Relaxed crystal structures

LiAsF6·3H2O (P63mc), relaxed in r2SCAN+rVV10:
{"group": "P6_3mc", "cell": {"a": 8.269, "c": 5.285}, "sites": [["Li", "2a", 0, 0, 0], ["H", "12d", 0.0597, 0.3049, 0.2442], ["As", "2b", "1/3", "2/3", 0.8884], ["O", "6c", 0.1115, 0.8885, 0.2504], ["F", "6c", 0.2338, 0.7662, 0.7012], ["F", "6c", 0.4328, 0.5672, 0.08]]}

Hg2AlF5·2H2O (I4cm), relaxed in r2SCAN+rVV10:
{"group": "I4cm", "cell": {"a": 9.249, "c": 7.213}, "sites": [["Al", "4a", 0, 0, 0.25], ["F", "4a", 0, 0, -0.0026], ["F", "16d", 0.1932, 0.9743, 0.2428], ["Hg", "8c", 0.0967, 0.5967, -0.0041], ["O", "8c", 0.2607, 0.7607, 0.0296], ["H", "16d", 0.2218, 0.8408, 0.1063]]}

H8Si7O3F6 (P1), relaxed in r2SCAN+rVV10:
{"group": "P1", "cell": {"a": 9.742, "b": 4.643, "c": 7.762, "alpha": 90.34, "beta": 90.2, "gamma": 89.75}, "sites": [["Si", "1a", 0.054, 0.071, 0], ["Si", "1a", 0.9452, 0.9367, 0.2557], ["Si", "1a", 0.0575, 0.0716, 0.5106], ["Si", "1a", 0.9355, 0.926, 0.7528], ["H", "1a", 0.0681, 0.3891, -0.0082], ["H", "1a", 0.1953, -0.0533, -0.0087], ["H", "1a", 0.0792, 0.3879, 0.5205], ["H", "1a", 0.1956, -0.0669, 0.5213], ["H", "1a", 0.9294, 0.6183, 0.2577], ["H", "1a", 0.8044, 1.0646, 0.2569], ["H", "1a", 0.9181, 0.6086, 0.7485], ["H", "1a", 0.796, 1.0576, 0.7526], ["Si", "1a", 0.5783, 0.6256, -0.0438], ["Si", "1a", 0.3871, 0.6303, 0.2676], ["Si", "1a", 0.5612, 0.4061, 0.5777], ["O", "1a", 0.4758, 0.5252, 0.1049], ["O", "1a", 0.4463, 0.5199, 0.4476], ["O", "1a", 0.531, 0.5124, 0.7704], ["F", "1a", 0.7274, 0.5188, -0.0006], ["F", "1a", 0.581, 0.9649, -0.0444], ["F", "1a", 0.3842, 0.9695, 0.269], ["F", "1a", 0.2361, 0.5218, 0.2467], ["F", "1a", 0.5605, 0.0671, 0.5733], ["F", "1a", 0.7068, 0.5054, 0.5162]]}

H6Si5O2F4 (P1), relaxed in r2SCAN+rVV10:
{"group": "P1", "cell": {"a": 10.957, "b": 4.66, "c": 10.235, "alpha": 91.56, "beta": 98.05, "gamma": 90.13}, "sites": [["Si", "1a", 0.0208, 0.082, 0.108], ["Si", "1a", 0.86, 0.94, 0.2211], ["Si", "1a", 0.8902, 0.0753, 0.4455], ["Si", "1a", 0.0876, 0.9327, 0.5371], ["Si", "1a", 0.1333, 0.0746, 0.7601], ["Si", "1a", 0.9801, 0.9376, 0.8847], ["H", "1a", 0.1356, 0.9412, 0.1705], ["H", "1a", 0.042, 0.3971, 0.1205], ["H", "1a", 0.8586, 0.6209, 0.2136], ["H", "1a", 0.7387, 0.0407, 0.1538], ["H", "1a", 0.8766, 0.3899, 0.4657], ["H", "1a", 0.7974, -0.0689, 0.5157], ["H", "1a", 0.8621, 0.071, 0.8258], ["H", "1a", 0.9612, 0.6211, 0.875], ["H", "1a", 0.1404, 0.3931, 0.7667], ["H", "1a", 0.2564, 0.9642, 0.8175], ["H", "1a", 0.0934, 0.6153, 0.5205], ["H", "1a", 0.1806, 1.0572, 0.4609], ["Si", "1a", 0.3872, 0.6597, 0.0763], ["Si", "1a", 0.5318, 0.6464, 0.3458], ["Si", "1a", 0.4557, 0.6473, 0.6203], ["Si", "1a", 0.5906, 0.6629, 0.8968], ["O", "1a", 0.4248, 0.5662, 0.2265], ["O", "1a", 0.4992, 0.5418, 0.4843], ["O", "1a", 0.5533, 0.5633, 0.745], ["O", "1a", 0.4894, 0.5656, 0.9859], ["F", "1a", 0.3751, 0.9965, 0.0746], ["F", "1a", 0.5496, 0.9826, 0.3523], ["F", "1a", 0.4411, 0.9839, 0.6202], ["F", "1a", 0.601, 1.0004, 0.9043], ["F", "1a", 0.2591, 0.526, 0.0201], ["F", "1a", 0.6564, 0.5116, 0.3176], ["F", "1a", 0.3263, 0.5163, 0.6321], ["F", "1a", 0.7196, 0.5383, 0.9502]]}

InF3·3H2O (Pc), relaxed in r2SCAN+rVV10:
{"group": "Pn", "cell": {"a": 7.828, "b": 4.169, "c": 7.827, "beta": 90.15}, "sites": [["In", "2a", 0, 0.1498, 0], ["F", "2a", -0.0012, 0.6473, -0.0051], ["F", "2a", 0.7572, 0.1402, 0.8976], ["F", "2a", 0.1037, 0.1372, 0.7575], ["O", "2a", 0.2515, 0.1213, 0.1019], ["O", "2a", 0.9004, 0.1211, 0.2516], ["O", "2a", 0.4986, 0.4995, 0.0024], ["H", "2a", 0.3474, 0.2702, 0.0737], ["H", "2a", 0.2619, 0.0326, 0.2188], ["H", "2a", 0.931, 0.2687, 0.3472], ["H", "2a", 0.7826, 0.0376, 0.262], ["H", "2a", 0.5939, 0.3638, 0.9639], ["H", "2a", 0.5437, 0.6363, 0.0946]]}

H20Si17O7F14 (P1), relaxed in r2SCAN+rVV10:
{"group": "P1", "cell": {"a": 10.435, "b": 4.673, "c": 17.816, "alpha": 90.12, "beta": 84.84, "gamma": 90.52}, "sites": [["Si", "1a", 0.034, 0.08, 0.0583], ["Si", "1a", 0.8936, 0.9574, 0.1635], ["Si", "1a", 0.9574, 0.102, 0.2802], ["Si", "1a", 0.7914, 0.9632, 0.3707], ["Si", "1a", 0.8387, 0.0712, 0.4936], ["Si", "1a", 0.0457, 0.9138, 0.5094], ["Si", "1a", 0.1176, 0.0679, 0.6227], ["Si", "1a", -0.0218, 0.9373, 0.7269], ["Si", "1a", 0.0674, 0.0799, 0.837], ["Si", "1a", 0.944, 0.9427, 0.9475], ["H", "1a", 0.1601, 0.9365, 0.063], ["H", "1a", 0.0579, 0.3942, 0.0586], ["H", "1a", 0.7658, 0.0877, 0.155], ["H", "1a", 0.8732, 0.6415, 0.1654], ["H", "1a", 0.0791, 0.9584, 0.2955], ["H", "1a", 0.9797, 0.4162, 0.2814], ["H", "1a", 0.6682, 0.0962, 0.3524], ["H", "1a", 0.7758, 0.6481, 0.3624], ["H", "1a", 0.8421, 0.3868, 0.5035], ["H", "1a", 0.7427, -0.047, 0.5528], ["H", "1a", 0.8139, 0.0729, 0.9475], ["H", "1a", 0.9259, 0.6265, 0.9477], ["H", "1a", 0.199, 0.9573, 0.8347], ["H", "1a", 0.0816, 0.3966, 0.8348], ["H", "1a", 0.8514, 0.0758, 0.721], ["H", "1a", -0.0426, 0.6222, 0.7246], ["H", "1a", 0.2467, 0.9435, 0.6297], ["H", "1a", 0.1351, 0.3845, 0.6211], ["H", "1a", 0.0543, 0.5973, 0.5055], ["H", "1a", 0.1314, 1.0308, 0.4456], ["Si", "1a", 0.559, 0.6612, 0.075], ["Si", "1a", 0.3871, 0.6538, 0.2184], ["Si", "1a", 0.3258, 0.4109, 0.3733], ["Si", "1a", 0.4745, 0.4081, 0.5103], ["Si", "1a", 0.4389, 0.4173, 0.6821], ["Si", "1a", 0.5966, 0.6563, 0.801], ["Si", "1a", 0.3999, 0.6529, 0.94], ["O", "1a", 0.4626, 0.5576, 0.0149], ["O", "1a", 0.5057, 0.5699, 0.159], ["O", "1a", 0.4099, 0.5433, 0.3014], ["O", "1a", 0.374, 0.5089, 0.4527], ["O", "1a", 0.4367, 0.5075, 0.5954], ["O", "1a", 0.5605, 0.5498, 0.7197], ["O", "1a", 0.4876, 0.5604, 0.8655], ["F", "1a", 0.5704, 0.9973, 0.0702], ["F", "1a", 0.375, 0.9896, 0.2177], ["F", "1a", 0.3354, 0.0752, 0.369], ["F", "1a", 0.4829, 0.0715, 0.5082], ["F", "1a", 0.4461, 0.0815, 0.6871], ["F", "1a", 0.6095, 0.9921, 0.8019], ["F", "1a", 0.3864, 0.9884, 0.9403], ["F", "1a", 0.6965, 0.5372, 0.0553], ["F", "1a", 0.2571, 0.531, 0.1931], ["F", "1a", 0.182, 0.4983, 0.3699], ["F", "1a", 0.611, 0.5286, 0.4827], ["F", "1a", 0.311, 0.5124, 0.7279], ["F", "1a", 0.7306, 0.5366, 0.818], ["F", "1a", 0.2623, 0.5189, 0.9396]]}

H20Si17O7F14 (P1), relaxed in r2SCAN+rVV10:
{"group": "P1", "cell": {"a": 10.441, "b": 4.66, "c": 17.469, "alpha": 89.46, "beta": 90.81, "gamma": 89.33}, "sites": [["Si", "1a", 0.922, 0.927, 0.0405], ["Si", "1a", 0.9876, 0.0683, 0.163], ["Si", "1a", 0.831, 0.9362, 0.2504], ["Si", "1a", 0.868, 0.0779, 0.3764], ["Si", "1a", 1.065, 0.9347, 0.4308], ["Si", "1a", 0.0769, 0.0709, 0.5597], ["Si", "1a", 0.2601, 0.9319, 0.63], ["Si", "1a", 0.2355, 0.0751, 0.7576], ["Si", "1a", 0.0524, 0.9284, 0.8221], ["Si", "1a", 0.0767, 0.0576, 0.9514], ["H", "1a", 0.7924, 0.0481, 0.0219], ["H", "1a", 0.9106, 0.6097, 0.0438], ["H", "1a", 0.1099, 0.9157, 0.1835], ["H", "1a", 1.0122, 0.3814, 0.1666], ["H", "1a", 0.7044, 0.06, 0.2257], ["H", "1a", 0.8184, 0.6185, 0.2486], ["H", "1a", 0.855, 0.3957, 0.3794], ["H", "1a", 0.7622, -0.0417, 0.423], ["H", "1a", 1.0779, 0.6179, 0.4244], ["H", "1a", 0.1704, 1.0656, 0.3862], ["H", "1a", 0.1987, 0.9265, 0.9813], ["H", "1a", 0.093, 0.3739, 0.9551], ["H", "1a", 0.9394, 0.0815, 0.7873], ["H", "1a", 0.029, 0.6159, 0.8151], ["H", "1a", 0.3516, 0.9947, 0.8035], ["H", "1a", 0.2249, 0.3934, 0.7562], ["H", "1a", 0.2832, 0.6179, 0.6244], ["H", "1a", 0.3757, 1.0762, 0.5984], ["H", "1a", 0.0653, 0.3887, 0.5646], ["H", "1a", 0.9641, -0.0514, 0.5996], ["Si", "1a", 0.528, 0.6259, 0.1181], ["Si", "1a", 0.3889, 0.6088, 0.2714], ["Si", "1a", 0.4547, 0.3759, 0.4313], ["Si", "1a", 0.6737, 0.3696, 0.5496], ["Si", "1a", 0.5989, 0.3877, 0.7172], ["Si", "1a", 0.7097, 0.5986, 0.8649], ["Si", "1a", 0.4569, 0.6183, 0.952], ["O", "1a", 0.4554, 0.5289, 0.0411], ["O", "1a", 0.4569, 0.5177, 0.1934], ["O", "1a", 0.4674, 0.4916, 0.3451], ["O", "1a", 0.5751, 0.4667, 0.483], ["O", "1a", 0.6321, 0.4848, 0.6319], ["O", "1a", 0.7044, 0.4935, 0.7778], ["O", "1a", 0.5849, 0.5075, 0.9112], ["F", "1a", 0.533, 0.9639, 0.1179], ["F", "1a", 0.3815, 0.9463, 0.2737], ["F", "1a", 0.4473, 0.0385, 0.4313], ["F", "1a", 0.6806, 0.0321, 0.5548], ["F", "1a", 0.5907, 0.0506, 0.7211], ["F", "1a", 0.7212, 0.935, 0.8665], ["F", "1a", 0.4524, 0.9558, 0.9455], ["F", "1a", 0.6699, 0.512, 0.1179], ["F", "1a", 0.2481, 0.4966, 0.2724], ["F", "1a", 0.3273, 0.4913, 0.4672], ["F", "1a", 0.8103, 0.4825, 0.5308], ["F", "1a", 0.4647, 0.5121, 0.7397], ["F", "1a", 0.8326, 0.4709, 0.9051], ["F", "1a", 0.3364, 0.4968, 0.9101]]}

H20Si17O7F14 (P1), relaxed in r2SCAN+rVV10:
{"group": "P1", "cell": {"a": 10.275, "b": 4.694, "c": 17.413, "alpha": 90.33, "beta": 91.16, "gamma": 88.17}, "sites": [["Si", "1a", 0.922, 0.927, 0.0405], ["Si", "1a", 0.9795, 0.0731, 0.1648], ["Si", "1a", 0.8151, 0.948, 0.2479], ["Si", "1a", 0.8506, 0.0948, 0.3747], ["Si", "1a", 0.0504, 0.9397, 0.4297], ["Si", "1a", 0.0668, 0.0737, 0.5595], ["Si", "1a", 0.254, 0.9146, 0.6275], ["Si", "1a", 0.2358, 0.0606, 0.7561], ["Si", "1a", 0.0549, 0.9167, 0.8238], ["Si", "1a", 0.0809, 0.0506, 0.9534], ["H", "1a", 0.7901, 0.0451, 0.0189], ["H", "1a", 0.9136, 0.6121, 0.044], ["H", "1a", 0.103, 0.9204, 0.1887], ["H", "1a", 0.002, 0.3839, 0.17], ["H", "1a", 0.6877, 0.0764, 0.2209], ["H", "1a", 0.8019, 0.6333, 0.2451], ["H", "1a", 0.8399, 0.4113, 0.3761], ["H", "1a", 0.7414, 0.9912, 0.4208], ["H", "1a", 0.0623, 0.6246, 0.422], ["H", "1a", 0.1579, 0.0637, 0.3857], ["H", "1a", 0.2057, 0.9191, 0.9834], ["H", "1a", 0.0957, 0.3646, 0.9578], ["H", "1a", 0.9362, 0.0627, 0.7901], ["H", "1a", 0.0356, 0.6052, 0.8173], ["H", "1a", 0.3572, 0.9827, 0.8003], ["H", "1a", 0.2222, 0.3765, 0.7543], ["H", "1a", 0.274, 0.6011, 0.6203], ["H", "1a", 0.3714, 0.0471, 0.595], ["H", "1a", 0.0608, 0.39, 0.5655], ["H", "1a", 0.9517, 0.9682, 0.6004], ["Si", "1a", 0.519, 0.6124, 0.1113], ["Si", "1a", 0.3882, 0.6152, 0.2686], ["Si", "1a", 0.4549, 0.3962, 0.4294], ["Si", "1a", 0.6699, 0.6084, 0.5477], ["Si", "1a", 0.604, 0.3742, 0.7126], ["Si", "1a", 0.7057, 0.5876, 0.8658], ["Si", "1a", 0.4542, 0.3848, 0.9513], ["O", "1a", 0.4402, 0.493, 0.0383], ["O", "1a", 0.4566, 0.5182, 0.1904], ["O", "1a", 0.4691, 0.4997, 0.3424], ["O", "1a", 0.5715, 0.5021, 0.4827], ["O", "1a", 0.6431, 0.4789, 0.63], ["O", "1a", 0.7027, 0.479, 0.7784], ["O", "1a", 0.5846, 0.489, 0.9136], ["F", "1a", 0.5172, 0.9477, 0.1078], ["F", "1a", 0.3796, 0.9508, 0.2712], ["F", "1a", 0.4545, 0.0611, 0.4309], ["F", "1a", 0.6587, 0.9425, 0.554], ["F", "1a", 0.6022, 0.0392, 0.7129], ["F", "1a", 0.7073, 0.9227, 0.8672], ["F", "1a", 0.4567, 0.0496, 0.9494], ["F", "1a", 0.6652, 0.5064, 0.1079], ["F", "1a", 0.2454, 0.5076, 0.2699], ["F", "1a", 0.3209, 0.5063, 0.462], ["F", "1a", 0.813, 0.5259, 0.525], ["F", "1a", 0.463, 0.4871, 0.7318], ["F", "1a", 0.8353, 0.4753, 0.9052], ["F", "1a", 0.3328, 0.4914, 0.9026]]}
